Relaxed point defects in CaSn2P2 (P63/mmc)

Each is one defect in a periodic cell, named by the atoms that it adds and removes. Nearby atoms may have rearranged, and its site needn't be the most stable one. Unless it was free, the lattice is the bulk crystal's, which may come from another functional.

One P vacancy (Ca32P63Sn64, atomic moments summing to 0.4 μB), relaxed in r2SCAN+rVV10:
159
Lattice="15.672 0 0 7.836 13.5723 0 0 0 21.569" pbc="T T T"
Ca 3.915 0.001 0.009
Ca 7.834 0 0.015
Ca 11.752 0 0.01
Ca 15.67 0.004 0.002
Ca 5.873 3.392 0.009
Ca 9.796 3.392 0.009
Ca 7.835 6.786 0.011
Ca 11.756 6.785 0.008
Ca 15.671 6.785 0.005
Ca 19.586 6.785 0.008
Ca 9.793 10.182 0.011
Ca 13.711 10.18 0.014
Ca 17.628 10.18 0.014
Ca 21.548 10.182 0.012
P 1.953 1.13 1.838
P 5.871 1.129 1.843
P 9.791 1.128 1.843
P 13.71 1.129 1.84
P 3.91 4.519 1.837
P 7.831 4.52 1.84
P 11.753 4.519 1.838
P 15.668 4.518 1.835
P 5.872 7.913 1.841
P 9.791 7.913 1.84
P 13.71 7.911 1.84
P 17.626 7.911 1.84
P 7.831 11.309 1.841
P 11.749 11.308 1.843
P 15.667 11.306 1.845
P 19.586 11.307 1.844
Sn 3.913 2.263 3.258
Sn 7.834 2.262 3.26
Sn 11.753 2.263 3.258
Sn 15.67 2.263 3.258
Sn 5.873 5.652 3.258
Sn 9.795 5.652 3.257
Sn 13.714 5.651 3.257
Sn 17.628 5.651 3.257
Sn 7.834 9.047 3.259
Sn 11.753 9.046 3.258
Sn 15.671 9.043 3.26
Sn 19.588 9.045 3.26
Sn 9.792 12.443 3.257
Sn 13.71 12.441 3.261
Sn 17.629 12.441 3.262
Sn 21.547 12.441 3.26
Sn 3.929 2.254 7.633
Sn 7.854 2.255 7.635
Sn 15.688 2.257 7.623
Sn 5.892 5.662 7.633
Sn 9.783 5.661 7.62
Sn 13.724 5.657 7.626
Sn 17.637 5.657 7.626
Sn 7.837 9.029 7.616
Sn 11.756 9.047 7.63
Sn 15.682 9.056 7.631
Sn 19.606 9.061 7.631
Sn 9.81 12.44 7.642
Sn 13.733 12.435 7.639
Sn 17.649 12.444 7.643
Sn 11.784 2.255 7.651
Sn 21.567 12.461 7.652
P 3.923 4.522 9.04
P 11.75 4.533 9.036
P 9.79 7.912 9.044
P 13.717 7.915 9.043
P 17.641 7.918 9.045
P 7.846 11.285 9.04
P 1.961 1.133 9.065
P 5.885 1.125 9.052
P 9.814 1.131 9.061
P 13.756 1.148 9.088
P 7.84 4.512 9.053
P 15.678 4.512 9.054
P 5.879 7.92 9.055
P 11.765 11.303 9.052
P 15.687 11.306 9.058
P 19.608 11.315 9.059
Ca 1.993 3.419 10.84
Ca 13.679 3.46 10.841
Ca 7.877 13.488 10.841
Ca 7.853 0 10.891
Ca 11.789 0.01 10.899
Ca 5.88 3.381 10.891
Ca 9.81 3.388 10.901
Ca 7.834 6.778 10.882
Ca 11.748 6.807 10.881
Ca 15.678 6.798 10.875
Ca 19.593 6.794 10.89
Ca 5.886 10.185 10.908
Ca 9.814 10.161 10.894
Ca 13.726 10.177 10.89
Ca 17.652 10.184 10.889
Ca 11.766 13.56 10.89
P 3.853 2.251 12.68
P 7.849 2.257 12.727
P 11.85 2.273 12.699
P 5.87 5.643 12.703
P 17.608 5.63 12.68
P 9.799 5.659 12.7
P 13.708 5.691 12.689
P 7.846 9.037 12.705
P 11.771 9.056 12.707
P 15.694 9.053 12.711
P 19.603 9.062 12.72
P 9.829 12.415 12.72
P 13.73 12.444 12.717
P 17.663 12.455 12.712
P 21.603 12.498 12.712
Sn 1.681 1.194 13.892
Sn 14.12 1.348 13.902
Sn 15.61 4.395 13.974
Sn 5.831 1.131 14.127
Sn 9.858 1.141 14.132
Sn 3.886 4.501 14.108
Sn 7.837 4.528 14.122
Sn 11.769 4.53 14.111
Sn 5.881 7.906 14.12
Sn 9.813 7.918 14.118
Sn 13.733 7.908 14.132
Sn 17.622 7.876 14.128
Sn 7.853 11.304 14.125
Sn 11.771 11.305 14.143
Sn 15.696 11.312 14.134
Sn 19.633 11.345 14.132
Sn 1.968 1.123 18.305
Sn 5.882 1.131 18.331
Sn 9.788 1.131 18.332
Sn 13.7 1.124 18.307
Sn 3.922 4.527 18.332
Sn 7.836 4.525 18.339
Sn 11.749 4.526 18.328
Sn 15.67 4.535 18.302
Sn 5.876 7.922 18.341
Sn 9.794 7.921 18.339
Sn 13.709 7.924 18.333
Sn 17.631 7.926 18.335
Sn 7.835 11.309 18.33
Sn 11.753 11.31 18.337
Sn 15.669 11.313 18.337
Sn 19.586 11.309 18.335
P 3.919 2.261 19.741
P 11.755 2.262 19.742
P 15.671 2.262 19.709
P 13.717 5.657 19.739
P 17.629 5.658 19.739
P 9.795 12.448 19.747
P 21.549 12.447 19.745
P 7.838 2.264 19.756
P 5.879 5.66 19.755
P 9.798 5.659 19.754
P 7.838 9.054 19.757
P 11.755 9.052 19.758
P 15.672 9.054 19.754
P 19.591 9.054 19.759
P 13.715 12.447 19.755
P 17.631 12.446 19.754
Ca 13.715 3.39 21.566
Ca 17.625 3.39 21.564

One P vacancy (Ca14P27Sn28, charge +1), relaxed in HSE06:
69
Lattice="7.836 6.7862 0 9.795 -3.3931 0 -3.918 0 -21.569" pbc="T T T"
P 3.914 -2.263 -19.764
P -1.96 1.129 -19.765
P 1.958 1.127 -19.767
P 5.873 1.129 -19.766
P 9.791 1.131 -19.768
P 3.914 4.524 -19.761
P 7.833 4.524 -19.762
Sn 1.962 -1.14 -18.352
Sn 5.879 -1.141 -18.357
Sn 7.838 2.25 -18.356
Sn 0.005 2.252 -18.359
Sn 3.92 2.25 -18.357
Sn 11.752 2.252 -18.356
Sn 5.88 5.646 -18.353
Sn 1.969 -1.149 -13.96
Sn 5.888 -1.135 -13.989
Sn 9.768 -1.14 -14.004
Sn 3.92 2.253 -13.993
Sn 7.829 2.287 -13.987
Sn 11.802 2.286 -13.994
Sn 5.894 5.648 -13.964
P 5.872 1.137 -12.562
P 1.931 1.152 -12.584
P 9.817 1.152 -12.616
P 3.922 4.518 -12.555
P 7.82 -2.256 -12.539
P 7.839 4.531 -12.53
P 11.785 4.535 -12.534
Ca 7.911 0.056 -10.852
Ca 3.851 0.056 -10.832
Ca 13.731 3.328 -10.77
Ca 0.001 0.002 -10.699
Ca 11.744 0.022 -10.705
Ca 5.882 3.397 -10.692
Ca 9.816 3.4 -10.728
P 2.045 -1.148 -8.896
P 9.721 -1.101 -8.898
P 3.907 2.224 -8.888
P 7.828 2.212 -8.915
P 11.779 2.329 -8.829
P 5.909 5.711 -8.779
Sn 5.847 0.793 -7.725
Sn 7.588 -2.086 -7.625
Sn 11.966 4.672 -7.596
Sn 1.912 1.132 -7.47
Sn 9.751 1.14 -7.437
Sn 3.921 4.5 -7.434
Sn 7.904 4.454 -7.445
Sn 7.846 -2.261 -3.309
Sn 1.958 1.141 -3.285
Sn 9.793 1.144 -3.28
Sn 13.707 1.141 -3.278
Sn 5.871 1.157 -3.31
Sn 7.828 4.535 -3.281
Sn 11.738 4.52 -3.301
P 5.881 -1.131 -1.928
P 9.792 -1.135 -1.888
P 3.923 2.26 -1.882
P 7.831 2.262 -1.884
P 11.755 2.266 -1.876
P 15.673 2.271 -1.884
P 9.8 5.652 -1.887
Ca 0.003 0 -0.032
Ca 3.922 -0.004 -0.039
Ca 7.833 -0.003 -0.041
Ca 11.752 -0.002 -0.034
Ca 5.876 3.395 -0.032
Ca 9.79 3.393 -0.031
Ca 13.711 3.399 -0.035

One P vacancy (Ca14P27Sn28, atomic moments summing to 0.4 μB), relaxed in HSE06:
69
Lattice="7.836 6.7862 0 9.795 -3.3931 0 -3.918 0 -21.569" pbc="T T T"
P 3.912 -2.264 -19.775
P -1.962 1.128 -19.776
P 1.956 1.126 -19.78
P 5.87 1.127 -19.778
P 9.79 1.127 -19.778
P 3.912 4.523 -19.775
P 7.831 4.523 -19.775
Sn 1.959 -1.142 -18.362
Sn 5.877 -1.143 -18.365
Sn 0.004 2.249 -18.366
Sn 3.918 2.249 -18.366
Sn 7.836 2.249 -18.366
Sn 11.751 2.25 -18.365
Sn 5.877 5.644 -18.363
Sn 5.889 -1.146 -13.966
Sn 9.784 -1.142 -13.964
Sn 3.919 2.24 -13.966
Sn 7.829 2.27 -13.963
Sn 11.78 2.283 -13.955
Sn 5.893 5.647 -13.954
Sn 1.986 -1.144 -13.933
P 1.946 1.145 -12.552
P 5.873 1.125 -12.55
P 9.797 1.145 -12.579
P 3.92 4.515 -12.555
P 7.826 -2.265 -12.533
P 7.844 4.524 -12.537
P 11.793 4.538 -12.509
Ca 7.866 0.03 -10.779
Ca 3.879 0.069 -10.751
Ca 0.01 -0.012 -10.68
Ca 11.727 0.037 -10.681
Ca 13.749 3.312 -10.722
Ca 5.885 3.389 -10.683
Ca 9.821 3.405 -10.69
P 2.061 -1.137 -8.884
P 9.713 -1.124 -8.932
P 7.844 2.217 -8.933
P 3.87 2.292 -8.897
P 11.773 2.336 -8.826
P 5.945 5.631 -8.812
Sn 7.521 -2.144 -7.741
Sn 12.129 4.762 -7.695
Sn 5.804 1 -7.647
Sn 1.895 1.137 -7.498
Sn 9.763 1.121 -7.477
Sn 7.913 4.422 -7.456
Sn 3.927 4.519 -7.453
Sn 7.836 -2.264 -3.313
Sn 1.952 1.136 -3.292
Sn 5.868 1.143 -3.317
Sn 9.792 1.141 -3.291
Sn 13.703 1.142 -3.287
Sn 7.826 4.537 -3.289
Sn 11.738 4.521 -3.305
P 5.876 -1.138 -1.91
P 9.79 -1.135 -1.887
P 3.919 2.257 -1.886
P 7.83 2.259 -1.889
P 11.75 2.263 -1.873
P 15.669 2.265 -1.877
P 9.797 5.651 -1.88
Ca 3.919 -0.005 -0.053
Ca 7.83 -0.005 -0.056
Ca -0.001 -0.001 -0.047
Ca 11.749 -0.005 -0.049
Ca 5.873 3.391 -0.049
Ca 9.787 3.39 -0.046
Ca 13.708 3.394 -0.047

One P vacancy (Ca14P27Sn28, charge -1), relaxed in HSE06:
69
Lattice="7.836 6.7862 0 9.795 -3.3931 0 -3.918 0 -21.569" pbc="T T T"
P 3.913 -2.263 -19.775
P -1.96 1.13 -19.775
P 1.958 1.127 -19.782
P 5.869 1.123 -19.78
P 9.791 1.127 -19.78
P 3.91 4.521 -19.777
P 7.83 4.524 -19.772
Sn 1.961 -1.14 -18.364
Sn 5.878 -1.144 -18.361
Sn 3.919 2.248 -18.366
Sn 7.834 2.247 -18.369
Sn 0.007 2.251 -18.367
Sn 11.752 2.25 -18.366
Sn 5.874 5.645 -18.362
Sn 5.89 -1.166 -13.969
Sn 3.918 2.22 -13.96
Sn 7.821 2.251 -13.965
Sn 5.887 5.632 -13.95
Sn 1.99 -1.152 -13.928
Sn 9.772 -1.159 -13.946
Sn 11.764 2.27 -13.935
P 1.945 1.134 -12.556
P 5.873 1.103 -12.555
P 9.774 1.13 -12.58
P 3.916 4.499 -12.567
P 7.844 4.509 -12.552
P 7.818 -2.294 -12.532
P 11.794 4.534 -12.516
Ca 0.033 -0.042 -10.657
Ca 7.833 -0.021 -10.73
Ca 3.873 0.074 -10.708
Ca 11.707 0.055 -10.662
Ca 13.73 3.29 -10.677
Ca 5.879 3.378 -10.685
Ca 9.821 3.396 -10.663
P 9.721 -1.163 -8.965
P 7.832 2.17 -8.988
P 3.854 2.315 -8.927
P 2.098 -1.16 -8.843
P 11.749 2.377 -8.85
P 5.948 5.593 -8.824
Sn 7.539 -2.163 -7.79
Sn 4.517 -1.739 -7.749
Sn 9.791 1.125 -7.566
Sn 1.911 1.118 -7.545
Sn 5.775 1.273 -7.457
Sn 7.851 4.312 -7.471
Sn 3.881 4.528 -7.514
Sn 7.831 -2.264 -3.302
Sn 1.947 1.131 -3.293
Sn 5.866 1.13 -3.328
Sn 9.798 1.14 -3.295
Sn 13.7 1.145 -3.297
Sn 7.833 4.544 -3.296
Sn 11.735 4.524 -3.29
P 5.874 -1.146 -1.887
P 9.791 -1.133 -1.877
P 3.92 2.258 -1.891
P 7.829 2.259 -1.897
P 11.747 2.261 -1.86
P 15.669 2.258 -1.871
P 9.795 5.656 -1.858
Ca 3.921 -0.004 -0.054
Ca 7.828 -0.004 -0.063
Ca 11.752 -0.005 -0.054
Ca 5.873 3.388 -0.058
Ca -0.004 -0.001 -0.047
Ca 9.787 3.39 -0.049
Ca 13.708 3.39 -0.047

One Sn vacancy (Ca14P28Sn27), relaxed in r2SCAN+rVV10:
69
Lattice="7.836 6.7862 0 9.795 -3.3931 0 -3.918 0 -21.569" pbc="T T T"
Ca 5.956 -3.297 -21.192
Ca 4.032 0.033 -21.207
Ca 7.872 0.028 -21.186
Ca 0.088 0.051 -21.219
Ca 5.949 3.445 -21.199
Ca 9.854 3.437 -21.236
Ca 2.033 3.453 -21.247
P 3.955 -2.228 -19.512
P -1.845 1.176 -19.472
P 5.947 1.197 -19.459
P 2.076 1.201 -19.429
P 9.866 1.154 -19.414
P 3.965 4.608 -19.397
P 7.921 4.576 -19.381
Sn 2.146 -1.099 -18.127
Sn 7.854 2.241 -18.124
Sn 0.028 2.254 -18.119
Sn 4.071 2.268 -18.107
Sn 11.82 2.418 -18.122
Sn 5.948 5.798 -18.12
Sn 5.81 -1.194 -14.392
Sn 1.879 -1.194 -14.324
Sn 9.725 -1.191 -14.316
Sn 3.839 2.193 -14.321
Sn 7.764 2.2 -14.315
Sn 11.682 2.188 -14.324
Sn 5.807 5.586 -14.319
P 7.744 -2.311 -12.93
P 1.88 1.073 -12.907
P 5.796 1.056 -12.93
P 9.718 1.078 -12.906
P 3.843 4.463 -12.911
P 7.759 4.469 -12.906
P 11.693 4.475 -12.942
Ca 3.846 -0.055 -11.087
Ca 7.764 -0.051 -11.087
Ca -0.08 -0.047 -11.081
Ca 1.888 3.342 -11.077
Ca 5.807 3.33 -11.083
Ca 9.736 3.349 -11.084
Ca 13.642 3.342 -11.091
P 1.893 -1.177 -9.26
P 5.811 -1.179 -9.269
P 9.728 -1.177 -9.258
P 3.85 2.214 -9.259
P 7.773 2.215 -9.26
P 11.691 2.216 -9.26
P 5.809 5.607 -9.261
Sn 7.763 -2.298 -7.834
Sn 1.888 1.092 -7.829
Sn 5.807 1.09 -7.835
Sn 9.727 1.095 -7.83
Sn 3.849 4.487 -7.83
Sn 7.766 4.487 -7.832
Sn 11.688 4.488 -7.834
Sn 7.904 -2.2 -2.92
Sn 2.04 1.191 -2.91
Sn 5.943 1.204 -2.913
Sn 9.862 1.206 -2.92
Sn 13.78 1.202 -2.907
Sn 7.911 4.584 -2.908
Sn 11.821 4.587 -2.899
P 5.963 -1.071 -1.502
P 9.874 -1.075 -1.524
P 3.993 2.326 -1.493
P 7.91 2.318 -1.49
P 11.815 2.311 -1.491
P 15.755 2.32 -1.497
P 9.866 5.713 -1.485

One Sn vacancy (Ca14P28Sn27, charge +1, atomic moments summing to 0.5 μB), relaxed in r2SCAN+rVV10:
69
Lattice="7.836 6.7862 0 9.795 -3.3931 0 -3.918 0 -21.569" pbc="T T T"
Ca 0.094 -0.108 -21.563
Ca 7.762 0.01 -21.516
Ca 1.962 3.394 -21.488
Ca 5.877 3.379 -21.502
Ca 9.821 3.37 -21.506
P 3.995 -2.166 -19.736
P 5.784 1.049 -19.652
P 1.916 1.128 -19.651
P 3.961 4.582 -19.686
P 9.811 1.079 -19.604
P 7.879 4.441 -19.599
P 5.919 -1.151 -19.173
Sn 5.999 5.973 -18.541
Sn -0.137 2.082 -18.343
Sn 2.037 -1.143 -18.207
Sn 7.804 2.148 -18.18
Sn 3.901 2.316 -18.201
Sn 11.847 2.321 -18.225
Sn 1.963 -1.148 -14.055
Sn 5.871 -1.136 -14.1
Sn 9.811 -1.131 -14.076
Sn 3.928 2.247 -14.056
Sn 7.839 2.25 -14.054
Sn 11.754 2.255 -14.055
Sn 5.885 5.638 -14.082
P 7.837 -2.261 -12.689
P 1.956 1.132 -12.656
P 3.925 4.526 -12.66
P 7.826 4.523 -12.651
P 5.877 1.12 -12.649
P 9.794 1.123 -12.646
P 11.762 4.527 -12.647
Ca -0.005 0.001 -10.809
Ca 3.918 0 -10.803
Ca 7.837 -0.004 -10.808
Ca 1.964 3.392 -10.805
Ca 5.878 3.387 -10.801
Ca 9.8 3.394 -10.807
Ca 13.72 3.396 -10.812
P 1.96 -1.131 -8.975
P 5.881 -1.131 -8.977
P 9.8 -1.131 -8.982
P 3.921 2.265 -8.968
P 7.84 2.263 -8.975
P 11.761 2.262 -8.976
P 5.88 5.655 -8.975
Sn 7.837 -2.251 -7.561
Sn 1.953 1.14 -7.556
Sn 5.878 1.138 -7.556
Sn 9.795 1.137 -7.563
Sn 3.917 4.537 -7.551
Sn 7.834 4.533 -7.555
Sn 11.754 4.533 -7.561
Sn 7.839 -2.288 -3.256
Sn 2 1.127 -3.217
Sn 13.701 1.098 -3.153
Sn 5.839 1.157 -3.185
Sn 9.802 1.167 -3.231
Sn 7.846 4.544 -3.197
Sn 11.731 4.517 -3.203
P 9.806 -1.133 -1.856
P 5.893 -1.156 -1.826
P 11.758 2.248 -1.75
P 7.837 2.274 -1.79
P 15.683 2.262 -1.775
P 3.89 2.234 -1.685
P 9.808 5.662 -1.746
Ca 9.779 -3.35 -0.006
Ca 7.838 0.007 -0.03

One Sn vacancy (Ca14P28Sn27, charge +2), relaxed in r2SCAN+rVV10:
69
Lattice="7.836 6.7862 0 9.795 -3.3931 0 -3.918 0 -21.569" pbc="T T T"
Ca 5.827 -3.348 -21.36
Ca 3.871 0.009 -21.365
Ca 0.038 -0.102 -21.312
Ca 7.724 0.013 -21.276
Ca 5.837 3.378 -21.256
Ca 9.776 3.37 -21.263
Ca 1.915 3.394 -21.224
P 3.962 -2.156 -19.547
P 5.731 1.011 -19.39
P 3.937 4.594 -19.394
P 1.803 1.137 -19.319
P 9.768 1.076 -19.335
P 7.802 4.456 -19.299
P 5.887 -1.178 -18.978
Sn 5.928 5.971 -18.251
Sn 2.016 -1.175 -17.992
Sn -0.261 2.108 -18.049
Sn 7.748 2.136 -17.966
Sn 3.844 2.307 -17.988
Sn 11.785 2.367 -18.015
Sn 5.905 -1.134 -14.395
Sn 5.943 5.611 -14.354
Sn 2.015 -1.149 -14.261
Sn 3.995 2.234 -14.263
Sn 7.921 2.234 -14.256
Sn 11.805 2.235 -14.266
Sn 0.109 2.277 -14.319
P 7.897 -2.271 -13.03
P 2.017 1.135 -12.887
P 5.945 1.097 -12.902
P 9.86 1.099 -12.857
P 4.003 4.521 -12.912
P 7.869 4.519 -12.898
P 11.823 4.522 -12.901
Ca 13.779 3.396 -11.051
Ca 0.039 -0.001 -11.037
Ca 3.978 -0.01 -11.021
Ca 7.892 -0.019 -11.03
Ca 2.027 3.388 -11.005
Ca 5.934 3.371 -11.015
Ca 9.859 3.39 -11.028
P 2.006 -1.133 -9.229
P 5.939 -1.141 -9.22
P 9.853 -1.139 -9.217
P 3.979 2.253 -9.2
P 7.9 2.253 -9.221
P 11.822 2.263 -9.22
P 5.931 5.651 -9.226
Sn 7.888 -2.265 -7.795
Sn 2.005 1.127 -7.789
Sn 5.943 1.13 -7.791
Sn 9.854 1.136 -7.801
Sn 3.975 4.533 -7.789
Sn 7.885 4.528 -7.8
Sn 11.8 4.536 -7.803
Sn 7.791 -2.287 -2.995
Sn 1.958 1.134 -2.966
Sn 9.75 1.179 -2.974
Sn 7.799 4.541 -2.954
Sn 11.694 4.519 -2.964
Sn 13.661 1.096 -2.899
Sn 5.8 1.158 -2.918
P 5.842 -1.156 -1.564
P 9.762 -1.123 -1.611
P 7.788 2.285 -1.52
P 11.716 2.255 -1.5
P 15.639 2.252 -1.521
P 9.768 5.657 -1.51
P 3.852 2.236 -1.428

One interstitial Ca atom (Ca15P28Sn28), relaxed in r2SCAN+rVV10:
71
Lattice="7.836 6.7862 0 9.795 -3.3931 0 -3.918 0 -21.569" pbc="T T T"
P 3.886 -2.272 -19.752
P -1.961 1.132 -19.837
P 1.976 1.119 -19.763
P 9.804 1.165 -19.765
P 3.905 4.518 -19.766
P 5.863 1.143 -19.743
P 7.843 4.494 -19.737
Sn 5.864 -1.138 -18.461
Sn 0.054 2.292 -18.487
Sn 5.886 5.634 -18.463
Sn 1.955 -1.125 -18.301
Sn 7.86 2.221 -18.298
Sn 3.924 2.27 -18.305
Sn 11.801 2.27 -18.289
Ca 7.875 -2.244 -16.186
Sn 1.964 -1.129 -14.085
Sn 7.868 2.219 -14.09
Sn 3.934 2.269 -14.079
Sn 11.815 2.275 -14.098
Sn 5.861 -1.131 -13.931
Sn 9.865 -1.099 -13.904
Sn 5.894 5.619 -13.931
P 7.839 -2.264 -12.572
P 1.983 1.115 -12.626
P 5.871 1.142 -12.642
P 9.814 1.164 -12.626
P 3.913 4.516 -12.619
P 7.849 4.49 -12.65
P 11.73 4.516 -12.631
Ca 0.014 -0.018 -10.77
Ca 3.925 -0.005 -10.766
Ca 7.84 0.012 -10.77
Ca 1.962 3.391 -10.765
Ca 5.88 3.387 -10.772
Ca 9.796 3.391 -10.751
Ca 13.704 3.385 -10.759
P 1.966 -1.136 -8.953
P 5.883 -1.133 -8.964
P 9.8 -1.137 -8.969
P 3.923 2.257 -8.961
P 7.837 2.261 -8.955
P 11.756 2.257 -8.951
P 5.882 5.647 -8.964
Sn 7.83 -2.262 -7.543
Sn 1.948 1.137 -7.532
Sn 5.865 1.131 -7.531
Sn 9.783 1.124 -7.533
Sn 3.913 4.521 -7.532
Sn 7.823 4.528 -7.528
Sn 11.751 4.528 -7.529
Sn 7.823 -2.259 -3.288
Sn 1.942 1.129 -3.278
Sn 5.858 1.14 -3.284
Sn 9.771 1.136 -3.286
Sn 13.691 1.127 -3.286
Sn 7.818 4.519 -3.284
Sn 11.732 4.53 -3.288
P 5.875 -1.135 -1.867
P 9.79 -1.131 -1.859
P 3.911 2.257 -1.854
P 7.829 2.257 -1.851
P 11.742 2.262 -1.864
P 15.662 2.257 -1.866
P 9.787 5.646 -1.854
Ca 3.925 -0.017 -0.055
Ca 7.836 -0.006 -0.051
Ca 11.748 0.014 -0.055
Ca 5.868 3.391 -0.054
Ca 13.705 3.391 -0.068
Ca 7.816 6.779 -0.062
Ca 9.789 3.389 -0.043

One Ca vacancy (Ca13P28Sn28), relaxed in r2SCAN+rVV10:
69
Lattice="7.836 6.7862 0 9.795 -3.3931 0 -3.918 0 -21.569" pbc="T T T"
Ca 3.94 -0.066 -21.356
Ca 7.795 -0.063 -21.354
Ca 1.981 3.435 -21.356
Ca 9.839 3.381 -21.352
Ca -0.063 -0.009 -21.348
Ca 5.835 3.438 -21.344
P 3.904 -2.278 -19.482
P -1.966 1.107 -19.48
P 1.952 1.111 -19.513
P 5.865 1.121 -19.512
P 9.773 1.109 -19.518
P 3.893 4.503 -19.474
P 7.828 4.506 -19.504
Sn 5.874 -1.164 -18.157
Sn 5.858 5.627 -18.151
Sn 1.96 -1.157 -18.137
Sn -0.005 2.23 -18.14
Sn 3.905 2.239 -18.134
Sn 7.83 2.232 -18.14
Sn 11.737 2.238 -18.149
Sn 1.985 -1.135 -14.251
Sn 9.811 -1.131 -14.254
Sn 5.898 -1.133 -14.244
Sn 3.942 2.274 -14.248
Sn 7.859 2.264 -14.246
Sn 11.782 2.263 -14.247
Sn 5.896 5.658 -14.242
P 1.976 1.142 -12.855
P 7.854 -2.25 -12.837
P 5.892 1.142 -12.845
P 9.815 1.139 -12.846
P 3.936 4.536 -12.831
P 7.855 4.536 -12.844
P 11.772 4.531 -12.838
Ca 0.021 0.011 -11.008
Ca 3.936 0.012 -11.007
Ca 7.855 0.013 -11.005
Ca 1.978 3.404 -11.003
Ca 5.896 3.405 -11.003
Ca 9.814 3.403 -11.006
Ca 13.733 3.406 -10.999
P 1.98 -1.116 -9.193
P 5.897 -1.116 -9.188
P 9.816 -1.118 -9.191
P 3.939 2.276 -9.187
P 7.857 2.276 -9.19
P 11.775 2.276 -9.187
P 5.901 5.669 -9.189
Sn 7.853 -2.239 -7.757
Sn 1.974 1.153 -7.757
Sn 5.894 1.154 -7.758
Sn 9.811 1.152 -7.757
Sn 3.936 4.548 -7.756
Sn 7.855 4.547 -7.759
Sn 11.768 4.548 -7.756
Sn 7.83 -2.261 -2.968
Sn 1.947 1.128 -2.964
Sn 5.864 1.136 -2.975
Sn 9.797 1.12 -2.977
Sn 13.707 1.158 -2.974
Sn 7.822 4.547 -2.956
Sn 11.711 4.531 -2.969
P 5.861 -1.133 -1.568
P 9.795 -1.142 -1.589
P 7.831 2.247 -1.569
P 3.921 2.264 -1.563
P 15.666 2.269 -1.579
P 9.779 5.656 -1.567
P 11.741 2.259 -1.55

One Ca vacancy (Ca13P28Sn28, charge +2), loosely relaxed in r2SCAN+rVV10:
69
Lattice="7.836 6.7862 0 9.795 -3.3931 0 -3.918 0 -21.569" pbc="T T T"
Ca 0.036 -0.064 -21.268
Ca 7.695 -0.106 -21.269
Ca 1.877 3.376 -21.323
Ca 3.883 -0.103 -21.158
Ca 5.835 3.3 -21.221
Ca 9.86 3.315 -21.189
P -3.038 -0.264 -21.005
P 3.902 4.903 -19.787
P 7.808 4.469 -19.493
P 9.733 0.976 -19.355
P 1.844 1.193 -19.28
P 5.795 1.043 -19.213
P 3.828 -2.218 -19.095
Sn 5.935 5.984 -18.459
Sn 3.885 2.465 -18.08
Sn 11.794 2.17 -18.035
Sn 7.853 2.27 -18.001
Sn 5.959 -1.266 -17.923
Sn 1.777 -1.11 -17.901
Sn -0.212 2.142 -17.932
Sn 5.952 5.63 -14.451
Sn 5.867 -1.1 -14.382
Sn 0.107 2.333 -14.377
Sn 3.96 2.252 -14.385
Sn 2.035 -1.134 -14.314
Sn 7.899 2.28 -14.311
Sn 11.774 2.316 -14.333
P 7.884 -2.231 -13.138
P 5.894 1.137 -12.983
P 2.004 1.167 -12.976
P 3.974 4.543 -13.045
P 7.872 4.566 -12.955
P 9.849 1.149 -12.919
P 11.836 4.564 -12.908
Ca 0.045 0.031 -11.1
Ca 3.961 0.033 -11.051
Ca 7.872 0.017 -11.102
Ca 2.017 3.424 -11.081
Ca 5.913 3.418 -11.103
Ca 9.833 3.43 -11.075
Ca 13.767 3.409 -11.102
P 1.997 -1.099 -9.273
P 5.931 -1.112 -9.284
P 9.832 -1.101 -9.3
P 3.966 2.297 -9.267
P 7.874 2.28 -9.306
P 11.803 2.297 -9.289
P 5.922 5.685 -9.304
Sn 7.883 -2.231 -7.859
Sn 1.982 1.177 -7.854
Sn 5.928 1.161 -7.858
Sn 9.829 1.167 -7.873
Sn 7.859 4.548 -7.87
Sn 3.96 4.578 -7.856
Sn 11.798 4.56 -7.856
Sn 7.773 -2.308 -2.937
Sn 1.83 1.135 -2.88
Sn 5.793 1.086 -2.86
Sn 13.625 1.063 -2.929
Sn 9.729 1.151 -2.927
Sn 7.72 4.466 -2.852
Sn 11.648 4.509 -2.692
P 9.687 -1.109 -1.541
P 15.573 2.212 -1.54
P 5.86 -1.183 -1.439
P 3.81 2.2 -1.448
P 7.77 2.193 -1.441
P 11.726 2.195 -1.435
P 9.536 5.722 -1.314
